Relaxed structures: Fm-3m Au(111) on P21/m Zn3Mo2O9(001)

15 cells of Au(111) on 2 of Zn3Mo2O9(001), with [13-4] along [1-10]; the film is strained by +2.2% and −2.4% in the plane and +0.1% along its normal. The learned potential PET-MAD placed the film on the substrate, for up to three pairs of terminations. DFT then relaxed up to 6 Å on each side of the interface, with the rest of the substrate held and the rest of the film rigid, and the same atoms of each slab alone.

The interface (Au75Mo24O108Zn36), relaxed in r2SCAN+rVV10:
243
Lattice="7.0909 7.7214 0 -7.0909 7.7214 0 0 0 46.08" pbc="T T F"
O -1.772 7.924 6.619
O 5.319 7.924 6.619
O 0.253 2.396 6.972
O -3.299 5.528 6.97
O -0.247 5.529 6.973
O 3.792 5.528 6.97
O -3.799 10.116 6.965
O 0.253 10.117 6.972
O 3.292 10.116 6.965
O -0.247 13.25 6.973
Zn -1.775 2.044 7.151
O -5.32 7.71 7.199
O 1.771 7.71 7.199
Zn -1.775 9.766 7.151
Zn -5.32 5.798 7.312
Zn 1.771 5.798 7.312
Mo -1.773 6.35 7.414
Mo 5.317 6.35 7.414
Mo -5.318 9.425 7.606
Mo 1.773 9.425 7.606
O -1.781 2.271 9.043
O -1.781 9.992 9.043
O 1.778 5.024 9.07
O 1.778 12.745 9.07
O -1.776 6.626 9.155
O 5.315 6.626 9.155
O -5.315 9.541 9.366
O 1.776 9.54 9.366
Mo -1.772 2.496 10.772
Mo 1.774 5.426 10.782
Mo -1.772 10.218 10.772
Mo 1.774 13.148 10.782
Zn -1.773 6.159 11.05
Zn 5.318 6.159 11.05
O -1.766 4.222 11.07
O -1.766 11.943 11.07
O -3.886 6.393 11.197
O 0.344 6.393 11.195
O 3.205 6.393 11.197
O 0.344 14.114 11.195
Zn 1.773 1.985 11.314
Zn 1.773 9.707 11.314
O -0.33 1.722 11.459
O -3.213 9.448 11.468
O -0.33 9.443 11.459
O 3.878 9.448 11.468
O 1.773 3.917 11.682
O 1.773 11.638 11.682
O -1.773 7.024 12.814
O 5.318 7.024 12.814
Zn 0 0.067 12.86
Zn -3.545 7.788 12.86
Zn 0 7.788 12.86
Zn 3.545 7.788 12.86
O -5.318 8.552 12.907
O 1.773 8.552 12.907
O -1.773 3.938 14.039
O -1.773 11.659 14.039
O -3.886 6.18 14.342
O 0.341 6.18 14.342
O 3.205 6.18 14.342
O 0.341 13.901 14.342
Zn -1.773 5.861 14.382
Zn 5.318 5.861 14.382
O -0.34 1.468 14.507
O -3.205 9.19 14.507
O -0.34 9.19 14.507
O 3.886 9.19 14.507
Zn -5.318 9.488 14.617
Zn 1.773 9.488 14.617
O 1.773 3.695 14.79
O 1.773 11.416 14.79
Mo -1.773 2.427 14.947
Mo -1.773 10.148 14.947
Mo 1.773 5.429 15.084
Mo 1.773 13.15 15.084
O -1.773 5.999 16.318
O 5.318 5.999 16.318
O -5.318 8.886 16.474
O 1.773 8.886 16.474
O -1.773 2.796 16.665
O -1.773 10.517 16.665
O 1.773 5.683 16.822
O 1.773 13.404 16.822
Mo -1.773 6.253 18.055
Mo 5.318 6.253 18.055
Mo -5.318 9.255 18.192
Mo 1.773 9.255 18.192
O -1.773 7.987 18.349
O 5.318 7.987 18.349
Zn -1.773 2.194 18.523
Zn -1.773 9.915 18.523
O 0.34 2.492 18.632
O -3.886 10.214 18.632
O 0.34 10.214 18.632
O 3.205 10.214 18.632
O -3.205 5.502 18.797
O -0.341 5.502 18.797
O 3.886 5.502 18.797
Zn -5.318 5.821 18.758
Zn 1.773 5.821 18.758
O -0.341 13.223 18.797
O -5.318 7.744 19.101
O 1.773 7.744 19.101
O -1.773 3.13 20.233
O -1.773 10.852 20.233
Zn -3.545 3.894 20.279
Zn 0 3.894 20.279
Zn 3.545 3.894 20.279
O 1.773 4.658 20.325
Zn 0 11.615 20.279
O 1.773 12.379 20.325
O -1.773 7.765 21.457
O 5.318 7.765 21.457
Zn -1.773 1.967 21.8
O 0.341 2.286 21.76
Zn -1.773 9.688 21.8
O -3.886 10.008 21.76
O 0.341 10.008 21.76
O 3.205 10.008 21.76
O -3.205 5.296 21.925
O -0.34 5.296 21.925
O 3.886 5.296 21.925
O -0.34 13.017 21.925
Zn 1.773 5.594 22.035
Zn 1.773 13.316 22.035
O -5.318 7.522 22.209
O 1.773 7.522 22.209
Mo -1.773 6.254 22.366
Mo 5.318 6.254 22.366
Mo -5.318 9.256 22.502
Mo 1.773 9.256 22.502
O -1.769 2.103 23.736
O -1.778 9.868 23.727
O 1.803 4.928 23.884
O 1.744 12.663 23.89
O -1.774 6.626 24.076
O 5.318 6.622 24.08
O -5.32 9.524 24.233
O 1.775 9.529 24.231
Mo -1.77 2.33 25.474
Mo -1.776 10.099 25.464
Mo 1.781 5.307 25.599
Mo 1.764 13.04 25.605
O -1.769 4.052 25.811
O -1.777 11.817 25.811
Zn -1.776 5.965 25.918
Zn 5.318 6.014 25.946
O -3.887 6.269 26.005
O 0.341 6.259 25.995
O 3.207 6.266 26.052
O 0.336 13.996 26.058
O -0.335 1.582 26.204
Zn 1.767 1.925 26.176
O -3.207 9.346 26.196
O 3.882 9.309 26.198
O -0.338 9.353 26.186
Zn 1.781 9.659 26.173
O 1.76 3.822 26.545
O 1.786 11.553 26.548
O -1.766 7.022 27.506
Zn -0.027 7.728 27.527
O 5.311 7.042 27.57
Zn -7.082 7.713 27.61
Zn -3.506 7.733 27.554
Zn 3.524 7.709 27.598
O -5.29 8.374 27.611
O 1.744 8.379 27.597
Au -1.891 3.844 29.84
Au 0.933 3.854 29.837
Au -3.314 11.539 29.832
Au -0.459 11.531 29.833
Au 2.379 11.566 29.839
Au -0.478 1.318 29.939
Au 2.4 6.349 29.892
Au 5.204 6.317 29.895
Au -3.339 6.365 29.929
Au -0.435 6.37 29.914
Au -4.719 9.04 29.911
Au -1.897 9.021 29.872
Au 0.931 9.03 29.909
Au 3.806 9.035 29.949
Au 0.918 14.066 29.904
Au -1.887 2.193 32.316
Au 0.953 2.189 32.288
Au -3.306 4.742 32.288
Au -0.475 4.748 32.283
Au 2.363 4.738 32.285
Au -4.736 7.328 32.28
Au -1.888 7.327 32.27
Au 0.957 7.326 32.275
Au 3.788 7.318 32.275
Au 6.615 7.321 32.275
Au -3.311 9.895 32.274
Au -0.471 9.894 32.277
Au 2.36 9.906 32.288
Au -1.888 12.468 32.266
Au 0.95 12.457 32.288
Au -0.471 3.103 34.636
Au 2.365 3.103 34.636
Au -4.725 5.677 34.636
Au -1.889 5.677 34.636
Au 0.947 5.677 34.636
Au 3.784 5.677 34.636
Au -6.144 8.251 34.636
Au -3.307 8.251 34.636
Au -0.471 8.251 34.636
Au 2.365 8.251 34.636
Au 5.202 8.251 34.636
Au -1.889 10.824 34.636
Au 0.947 10.824 34.636
Au 3.784 10.824 34.636
Au -0.471 13.398 34.636
Au -0.469 1.396 37.009
Au -1.888 3.97 37.009
Au 0.949 3.97 37.009
Au -3.306 6.543 37.009
Au -0.469 6.543 37.009
Au 2.367 6.543 37.009
Au 5.203 6.543 37.009
Au -4.724 9.117 37.009
Au -1.888 9.117 37.009
Au 0.949 9.117 37.009
Au 3.785 9.117 37.009
Au -3.306 11.691 37.009
Au -0.469 11.691 37.009
Au 2.367 11.691 37.009
Au 0.949 14.265 37.009
Au -1.885 2.269 39.441
Au 0.951 2.269 39.441
Au -3.304 4.843 39.441
Au -0.467 4.843 39.441
Au 2.369 4.843 39.441
Au -4.722 7.417 39.441
Au -1.885 7.417 39.441
Au 0.951 7.417 39.441
Au 3.787 7.417 39.441
Au 6.624 7.417 39.441
Au -3.304 9.99 39.441
Au -0.467 9.99 39.441
Au 2.369 9.99 39.441
Au -1.885 12.564 39.441
Au 0.951 12.564 39.441

The strained slab of Fm-3m Au(111) alone (Au75), relaxed in r2SCAN+rVV10:
75
Lattice="7.0909 7.7214 0 -7.0909 7.7214 0 0 0 23.04" pbc="T T F"
Au -0.468 1.231 6.773
Au -1.886 3.806 6.772
Au 0.95 3.805 6.772
Au -3.304 6.379 6.772
Au -0.468 6.38 6.772
Au 2.368 6.378 6.773
Au 5.205 6.379 6.773
Au -4.723 8.952 6.772
Au -1.886 8.953 6.772
Au 0.95 8.952 6.772
Au 3.786 8.952 6.773
Au -3.304 11.526 6.772
Au -0.468 11.527 6.772
Au 2.368 11.526 6.772
Au 0.95 14.1 6.773
Au -1.888 2.139 9.172
Au 0.948 2.139 9.172
Au -3.306 4.713 9.173
Au -0.47 4.713 9.172
Au 2.366 4.713 9.173
Au -4.725 7.287 9.173
Au -1.888 7.287 9.173
Au 0.948 7.287 9.173
Au 3.785 7.287 9.173
Au 6.621 7.287 9.173
Au -3.306 9.861 9.172
Au -0.47 9.861 9.172
Au 2.366 9.861 9.172
Au -1.888 12.434 9.172
Au 0.948 12.434 9.173
Au -0.471 3.047 11.525
Au 2.365 3.047 11.525
Au -4.726 5.621 11.525
Au -1.89 5.621 11.525
Au 0.947 5.621 11.525
Au 3.783 5.621 11.525
Au -6.144 8.195 11.525
Au -3.308 8.195 11.525
Au -0.471 8.195 11.525
Au 2.365 8.195 11.525
Au 5.201 8.195 11.525
Au -1.89 10.768 11.525
Au 0.947 10.768 11.525
Au 3.783 10.768 11.525
Au -0.471 13.342 11.525
Au -0.47 1.34 13.898
Au -1.888 3.914 13.898
Au 0.948 3.914 13.898
Au -3.306 6.487 13.898
Au -0.47 6.487 13.898
Au 2.366 6.487 13.898
Au 5.203 6.487 13.898
Au -4.725 9.061 13.898
Au -1.888 9.061 13.898
Au 0.948 9.061 13.898
Au 3.784 9.061 13.898
Au -3.306 11.635 13.898
Au -0.47 11.635 13.898
Au 2.366 11.635 13.898
Au 0.948 14.209 13.898
Au -1.886 2.213 16.33
Au 0.95 2.213 16.33
Au -3.304 4.787 16.33
Au -0.468 4.787 16.33
Au 2.368 4.787 16.33
Au -4.722 7.361 16.33
Au -1.886 7.361 16.33
Au 0.95 7.361 16.33
Au 3.787 7.361 16.33
Au 6.623 7.36 16.33
Au -3.304 9.934 16.33
Au -0.468 9.934 16.33
Au 2.368 9.934 16.33
Au -1.886 12.508 16.33
Au 0.95 12.508 16.33

The interface (Au75Mo24O108Zn36), relaxed in r2SCAN+rVV10:
243
Lattice="7.0909 7.7214 0 -7.0909 7.7214 0 0 0 46.08" pbc="T T F"
O -1.775 3.381 6.622
O -1.775 11.102 6.622
O 1.771 4.559 6.697
O 1.771 12.28 6.697
Zn -3.547 3.959 6.778
Zn -0.001 3.959 6.779
Zn 3.543 3.959 6.778
Zn -0.001 11.681 6.779
O -1.779 7.882 7.748
O 5.312 7.882 7.748
Zn -1.775 2.074 8.052
O 0.332 2.291 8.051
Zn -1.775 9.796 8.052
O -3.879 10.012 8.053
O 0.332 10.013 8.051
O 3.212 10.012 8.053
O -3.216 5.458 8.263
O -0.333 5.463 8.258
O 3.875 5.458 8.263
Zn 1.77 5.648 8.3
O -0.333 13.184 8.258
Zn 1.77 13.369 8.3
O -5.319 7.57 8.455
O 1.772 7.57 8.455
Mo -1.776 6.405 8.691
Mo 5.315 6.405 8.691
Mo -5.319 9.286 8.793
Mo 1.772 9.286 8.793
O -1.774 2.199 10.018
O -1.774 9.92 10.018
O 1.773 5.049 10.18
O 1.773 12.77 10.18
O -1.774 6.799 10.401
O 5.317 6.798 10.401
O -5.32 9.523 10.527
O 1.771 9.523 10.527
Mo -1.773 2.426 11.753
Mo -1.773 10.147 11.753
Mo 1.773 5.428 11.89
Mo 1.773 13.149 11.89
O -1.773 4.16 12.047
O -1.773 11.881 12.047
Zn -1.773 6.088 12.221
Zn 5.318 6.088 12.221
O -3.886 6.386 12.33
O 0.34 6.386 12.33
O 3.205 6.386 12.33
O 0.34 14.108 12.33
O -0.341 1.674 12.495
Zn 1.773 1.994 12.456
O -3.205 9.396 12.495
O -0.341 9.396 12.495
O 3.886 9.396 12.495
Zn 1.773 9.715 12.456
O 1.773 3.917 12.798
O 1.773 11.638 12.798
O -1.773 7.024 13.93
O 5.318 7.024 13.93
Zn 0 0.067 13.977
Zn -3.545 7.788 13.977
Zn 0 7.788 13.977
Zn 3.545 7.788 13.977
O -5.318 8.552 14.023
O 1.773 8.552 14.023
O -1.773 3.938 15.155
O -1.773 11.659 15.155
Zn -1.773 5.861 15.498
Zn 5.318 5.861 15.498
O -3.886 6.18 15.458
O 0.341 6.18 15.458
O 3.205 6.18 15.458
O 0.341 13.901 15.458
O -0.34 1.468 15.623
O -3.205 9.19 15.623
O -0.34 9.19 15.623
O 3.886 9.19 15.623
Zn -5.318 9.488 15.733
Zn 1.773 9.488 15.733
O 1.773 3.695 15.907
O 1.773 11.416 15.907
Mo -1.773 2.427 16.064
Mo -1.773 10.148 16.064
Mo 1.773 5.429 16.2
Mo 1.773 13.15 16.2
O -1.773 5.999 17.434
O 5.318 5.999 17.434
O -5.318 8.886 17.59
O 1.773 8.886 17.59
O -1.773 2.796 17.782
O -1.773 10.517 17.782
O 1.773 5.683 17.938
O 1.773 13.404 17.938
Mo -1.773 6.253 19.172
Mo 5.318 6.253 19.172
Mo -5.318 9.255 19.308
Mo 1.773 9.255 19.308
O -1.773 7.987 19.465
O 5.318 7.987 19.465
Zn -1.773 2.194 19.639
Zn -1.773 9.915 19.639
O 0.34 2.492 19.749
O -3.886 10.214 19.749
O 0.34 10.214 19.749
O 3.205 10.214 19.749
O -3.205 5.502 19.914
O -0.341 5.502 19.914
O 3.886 5.502 19.914
Zn -5.318 5.821 19.874
Zn 1.773 5.821 19.874
O -0.341 13.223 19.914
O -5.318 7.744 20.217
O 1.773 7.744 20.217
O -1.773 3.13 21.349
O -1.773 10.852 21.349
Zn -3.545 3.894 21.395
Zn 0 3.894 21.395
Zn 3.545 3.894 21.395
O 1.773 4.658 21.442
Zn 0 11.615 21.395
O 1.773 12.379 21.442
O -1.773 7.765 22.573
O 5.318 7.765 22.573
O 0.34 9.947 22.761
O 3.201 9.943 22.753
Zn -1.767 1.96 22.901
O 0.34 2.316 22.928
Zn -1.78 9.682 22.903
O -3.886 10.032 22.92
O -3.213 5.297 23.039
O -0.333 13.016 23.036
O -0.361 5.308 23.057
O 3.905 5.308 23.056
Zn 1.772 5.581 23.144
Zn 1.773 13.343 23.128
O -5.323 7.554 23.196
O 1.768 7.485 23.417
Mo -1.791 6.262 23.496
Mo 5.337 6.261 23.494
Mo 1.772 9.241 23.535
Mo -5.318 9.25 23.627
O -1.857 2.156 24.825
O -1.7 9.874 24.831
O 1.775 4.822 24.926
O 1.77 12.926 25.03
O -1.832 6.62 25.217
O 5.38 6.617 25.214
O 1.777 9.688 25.222
O -5.31 9.336 25.383
Mo -1.883 2.311 26.569
Mo 1.778 5.264 26.624
Mo -1.664 10.027 26.575
Mo 1.769 13.155 26.758
O -1.918 4.036 26.958
O 0.302 6.168 27.017
O 3.25 6.178 27.011
O -1.634 11.752 26.967
Zn -1.75 5.995 27.1
Zn 5.295 5.992 27.097
O -0.416 1.588 27.249
O -0.185 9.243 27.225
O 3.734 9.244 27.225
Zn 1.775 9.584 27.178
O -3.839 6.292 27.256
O -3.124 9.298 27.263
Zn -5.327 9.495 27.311
O 0.284 14.013 27.256
O 1.788 3.735 27.529
O 1.769 11.542 27.513
Au -1.138 6.396 29.745
Au 4.616 6.399 29.744
Au -5.352 8.969 29.845
Au -1.104 1.251 29.876
Au -2.498 3.826 29.904
Au 0.309 3.843 29.938
Au 3.162 3.846 29.939
Au -3.936 6.412 29.887
Au 1.738 6.411 29.888
Au 0.327 8.949 29.864
Au 3.142 8.949 29.861
Au -2.513 8.973 29.872
Au -1.119 11.55 29.902
Au 0.32 14.134 29.886
Au 1.737 11.533 29.966
Au 0.322 2.16 32.276
Au -3.931 4.75 32.272
Au -1.096 4.762 32.276
Au 1.736 4.756 32.286
Au -5.354 7.317 32.259
Au -2.511 7.318 32.256
Au 0.306 7.31 32.254
Au 3.168 7.309 32.253
Au 5.985 7.317 32.257
Au -3.939 9.882 32.275
Au -1.106 9.883 32.253
Au 1.737 9.867 32.272
Au 4.579 9.883 32.255
Au -2.523 12.483 32.275
Au 0.314 12.471 32.271
Au 0.319 0.517 34.618
Au -1.099 3.091 34.618
Au 1.737 3.091 34.618
Au -2.518 5.664 34.618
Au 0.319 5.664 34.618
Au 3.155 5.664 34.618
Au -3.936 8.238 34.618
Au -1.099 8.238 34.618
Au 1.737 8.238 34.618
Au 4.573 8.238 34.618
Au -2.518 10.812 34.618
Au 0.319 10.812 34.618
Au 3.155 10.812 34.618
Au -1.099 13.386 34.618
Au 1.737 13.386 34.618
Au -1.098 1.383 36.991
Au -2.516 3.957 36.991
Au 0.32 3.957 36.991
Au 3.157 3.957 36.991
Au -3.934 6.531 36.991
Au -1.098 6.531 36.991
Au 1.738 6.531 36.991
Au 4.575 6.531 36.991
Au -5.353 9.105 36.991
Au -2.516 9.105 36.991
Au 0.32 9.105 36.991
Au 3.157 9.105 36.991
Au -1.098 11.679 36.991
Au 1.738 11.679 36.991
Au 0.32 14.252 36.991
Au 0.322 2.257 39.423
Au -3.932 4.83 39.423
Au -1.096 4.83 39.423
Au 1.741 4.83 39.423
Au -5.35 7.404 39.423
Au -2.514 7.404 39.423
Au 0.322 7.404 39.423
Au 3.159 7.404 39.423
Au 5.995 7.404 39.423
Au -3.932 9.978 39.423
Au -1.096 9.978 39.423
Au 1.741 9.978 39.423
Au 4.577 9.978 39.423
Au -2.514 12.552 39.423
Au 0.322 12.552 39.423

The interface (Au75Mo24O108Zn36), relaxed in r2SCAN+rVV10:
243
Lattice="7.0909 7.7214 0 -7.0909 7.7214 0 0 0 48" pbc="T T F"
O 1.774 5.267 6.798
O 1.774 12.989 6.798
O -1.781 9.526 6.86
O 5.31 9.526 6.86
O -1.771 4.227 8.302
O -1.771 11.948 8.302
Mo -1.774 2.444 8.417
Mo 1.773 5.644 8.437
Mo -1.774 10.166 8.417
Mo 1.773 13.365 8.437
O -3.783 6.542 8.844
O 0.24 6.542 8.843
O 3.308 6.542 8.844
O 0.24 14.264 8.843
Zn -1.774 5.953 9.013
Zn 5.317 5.953 9.013
O -0.256 1.854 9.234
O -3.289 9.577 9.24
O -0.256 9.576 9.234
O 3.802 9.577 9.24
O 1.773 4.128 9.374
O 1.773 11.849 9.374
Zn 1.772 2.271 9.478
Zn 1.772 9.992 9.478
Zn -0.015 0.112 10.543
Zn -3.534 7.827 10.545
Zn -0.015 7.834 10.543
Zn 3.556 7.827 10.545
O -1.773 7.033 10.608
O 5.318 7.033 10.608
O -5.317 8.544 10.737
O 1.773 8.544 10.737
O -1.775 3.938 11.806
O -1.775 11.659 11.806
O -3.89 6.163 12.111
O 0.345 6.164 12.113
O 3.201 6.163 12.111
O 0.345 13.886 12.113
Zn -1.774 5.869 12.173
Zn 5.317 5.869 12.173
O -0.343 1.477 12.293
O -3.202 9.194 12.298
O -0.343 9.199 12.293
O 3.889 9.194 12.298
Zn -5.318 9.476 12.438
Zn 1.773 9.476 12.438
O 1.773 3.695 12.571
O 1.773 11.416 12.571
Mo -1.773 2.427 12.728
Mo -1.773 10.148 12.728
Mo 1.773 5.429 12.864
Mo 1.773 13.15 12.864
O -1.773 5.999 14.098
O 5.318 5.999 14.098
O -5.318 8.886 14.255
O 1.773 8.886 14.255
O -1.773 2.796 14.446
O -1.773 10.517 14.446
O 1.773 5.683 14.602
O 1.773 13.404 14.602
Mo -1.773 6.253 15.836
Mo 5.318 6.253 15.836
Mo -5.318 9.255 15.973
Mo 1.773 9.255 15.973
O -1.773 7.987 16.13
O 5.318 7.987 16.13
Zn -1.773 2.194 16.303
Zn -1.773 9.915 16.303
O 0.34 2.492 16.413
O -3.886 10.214 16.413
O 0.34 10.214 16.413
O 3.205 10.214 16.413
Zn -5.318 5.821 16.538
Zn 1.773 5.821 16.538
O -3.205 5.502 16.578
O -0.341 5.502 16.578
O 3.886 5.502 16.578
O -0.341 13.223 16.578
O -5.318 7.744 16.881
O 1.773 7.744 16.881
O -1.773 3.13 18.013
O -1.773 10.852 18.013
Zn -3.545 3.894 18.059
Zn 0 3.894 18.059
Zn 3.545 3.894 18.059
O 1.773 4.658 18.106
Zn 0 11.615 18.059
O 1.773 12.379 18.106
O -1.773 7.765 19.238
O 5.318 7.765 19.238
O 0.341 2.286 19.541
O -3.886 10.008 19.541
O 0.341 10.008 19.541
O 3.205 10.008 19.541
Zn -1.773 1.967 19.581
Zn -1.773 9.688 19.581
O -3.205 5.296 19.706
O -0.34 5.296 19.706
O 3.886 5.296 19.706
O -0.34 13.017 19.706
Zn 1.773 5.594 19.816
Zn 1.773 13.316 19.816
O -5.318 7.522 19.989
O 1.773 7.522 19.989
Mo -1.773 6.254 20.146
Mo 5.318 6.254 20.146
Mo -5.318 9.256 20.283
Mo 1.773 9.256 20.283
O -1.773 2.105 21.517
O -1.773 9.826 21.517
O 1.773 4.992 21.673
O 1.773 12.713 21.673
O -1.773 6.623 21.864
O 5.318 6.623 21.864
O -5.318 9.51 22.021
O 1.773 9.51 22.021
Mo -1.773 2.359 23.254
Mo -1.773 10.081 23.254
Mo 1.773 5.361 23.391
Mo 1.773 13.082 23.391
O -1.772 4.102 23.529
O -1.773 11.822 23.536
Zn -1.773 6.039 23.667
Zn 5.318 6.039 23.667
O -3.894 6.328 23.814
O 0.348 6.328 23.814
O 3.198 6.328 23.812
O 0.348 14.049 23.813
O -0.343 1.617 24.004
O -3.203 9.339 24.004
O -0.343 9.339 24.005
O 3.888 9.339 24.004
Zn -5.318 9.642 23.959
Zn 1.773 9.642 23.959
O 1.773 3.857 24.326
O 1.772 11.578 24.326
O -1.774 6.961 25.375
O 5.317 6.961 25.376
O -5.319 8.468 25.536
O 1.771 8.468 25.536
Zn 0.017 15.383 25.549
Zn -3.563 7.662 25.553
Zn 0.014 7.664 25.55
Zn 3.526 7.661 25.55
O -1.777 3.549 26.457
Zn -1.774 5.431 26.543
O -1.774 11.277 26.495
Zn -1.773 13.156 26.545
O -3.806 5.834 26.786
O 0.259 5.831 26.785
O 3.277 5.835 26.776
O 0.266 13.557 26.779
Zn -5.318 9.458 27.209
Zn 1.77 9.457 27.208
O -0.25 1.213 27.298
O -3.3 8.927 27.304
O -0.248 8.927 27.303
O 3.793 8.932 27.302
Mo -1.774 2.165 27.581
Mo 1.771 5.277 27.621
Mo -1.774 9.876 27.598
Mo 1.772 12.998 27.621
O 1.773 3.509 27.841
O 1.771 11.229 27.839
O -1.772 2.821 29.144
O 1.777 6.021 29.148
O -5.324 6.014 29.151
O -1.774 10.499 29.172
Au -0.536 0.675 31.594
Au 0.868 3.246 31.597
Au -3.374 5.843 31.615
Au -0.547 5.845 31.608
Au 2.303 5.824 31.64
Au 5.128 5.845 31.586
Au -4.793 8.433 31.577
Au -1.966 8.385 31.597
Au 0.867 8.429 31.581
Au 3.705 8.405 31.592
Au -3.392 10.982 31.62
Au -0.527 10.991 31.629
Au 2.297 10.967 31.59
Au 0.859 13.552 31.631
Au -1.969 3.279 31.651
Au 0.874 1.604 34.003
Au -3.386 4.181 34.002
Au -0.541 4.181 34.001
Au 2.288 4.183 34.009
Au -4.799 6.765 33.994
Au -1.963 6.757 34.021
Au 0.873 6.764 33.995
Au 3.71 6.756 34.003
Au -3.379 9.327 34.002
Au -0.549 9.328 34
Au 2.291 9.325 34.003
Au 5.129 9.324 33.999
Au -1.964 11.903 33.998
Au 0.878 11.904 34.007
Au -0.546 14.476 34.008
Au -0.545 2.536 36.357
Au 2.292 2.536 36.357
Au -1.963 5.11 36.357
Au 0.873 5.11 36.357
Au 3.71 5.11 36.357
Au -6.217 7.684 36.357
Au -3.381 7.684 36.357
Au -0.545 7.684 36.357
Au 2.292 7.684 36.357
Au 5.128 7.684 36.357
Au -1.963 10.258 36.357
Au 0.873 10.258 36.357
Au 3.71 10.258 36.357
Au -0.545 12.832 36.357
Au 2.292 12.832 36.357
Au -0.543 0.829 38.73
Au -1.962 3.403 38.73
Au 0.875 3.403 38.73
Au -3.38 5.977 38.73
Au -0.543 5.977 38.73
Au 2.293 5.977 38.73
Au 5.129 5.977 38.73
Au -4.798 8.551 38.73
Au -1.962 8.551 38.73
Au 0.875 8.55 38.73
Au 3.711 8.551 38.73
Au -3.38 11.124 38.73
Au -0.543 11.124 38.73
Au 2.293 11.124 38.73
Au 0.875 13.698 38.73
Au 0.877 1.702 41.162
Au -3.377 4.276 41.162
Au -0.541 4.276 41.162
Au 2.295 4.276 41.162
Au 0.877 6.85 41.162
Au 3.713 6.85 41.162
Au -4.796 6.85 41.162
Au -1.959 6.85 41.162
Au -3.377 9.424 41.162
Au -0.541 9.424 41.162
Au 2.295 9.424 41.162
Au 5.132 9.424 41.162
Au -1.959 11.998 41.162
Au 0.877 11.998 41.162
Au -0.541 14.571 41.162
